Relaxed crystal structures

Mg5Te4S (I-4m2), relaxed in HSEsol:
{"group": "I-4m2", "cell": {"a": 4.45, "c": 30.867}, "sites": [["Mg", "2a", 0, 0, 0], ["Mg", "4e", 0, 0, 0.2126], ["Mg", "4e", 0, 0, 0.3933], ["Te", "4f", 0, 0.5, 0.0534], ["Te", "4f", 0, 0.5, 0.6598], ["S", "2c", 0, 0.5, 0.25]]}

Mg5Se4S (I-4m2), relaxed in HSEsol:
{"group": "I-4m2", "cell": {"a": 4.146, "c": 29.229}, "sites": [["Mg", "2a", 0, 0, 0], ["Mg", "4e", 0, 0, 0.2045], ["Mg", "4e", 0, 0, 0.3976], ["Se", "4f", 0, 0.5, 0.0512], ["Se", "4f", 0, 0.5, 0.6535], ["S", "2c", 0, 0.5, 0.25]]}

Mg5Te4Se (I-4m2), relaxed in HSEsol:
{"group": "I-4m2", "cell": {"a": 4.477, "c": 31.426}, "sites": [["Mg", "2a", 0, 0, 0], ["Mg", "4e", 0, 0, 0.2074], ["Mg", "4e", 0, 0, 0.396], ["Te", "4f", 0, 0.5, 0.052], ["Te", "4f", 0, 0.5, 0.6558], ["Se", "2c", 0, 0.5, 0.25]]}

Ca5Te4Se (I-4m2), relaxed in HSEsol:
{"group": "I-4m2", "cell": {"a": 5.454, "c": 24.465}, "sites": [["Ca", "2a", 0, 0, 0], ["Ca", "4e", 0, 0, 0.2206], ["Ca", "4e", 0, 0, 0.3948], ["Te", "4f", 0, 0.5, 0.0516], ["Te", "4f", 0, 0.5, 0.6624], ["Se", "2c", 0, 0.5, 0.25]]}

Ca5Te4S (I-4m2), relaxed in HSEsol:
{"group": "I-4m2", "cell": {"a": 5.261, "c": 26.968}, "sites": [["Ca", "2a", 0, 0, 0], ["Ca", "4e", 0, 0, 0.2314], ["Ca", "4e", 0, 0, 0.3867], ["Te", "4f", 0, 0.5, 0.0563], ["Te", "4f", 0, 0.5, 0.6716], ["S", "2c", 0, 0.5, 0.25]]}

Ca5Se4S (I-4m2), relaxed in HSEsol:
{"group": "I-4m2", "cell": {"a": 5.129, "c": 22.248}, "sites": [["Ca", "2a", 0, 0, 0], ["Ca", "4e", 0, 0, 0.2108], ["Ca", "4e", 0, 0, 0.3978], ["Se", "4f", 0, 0.5, 0.0502], ["Se", "4f", 0, 0.5, 0.6569], ["S", "2c", 0, 0.5, 0.25]]}
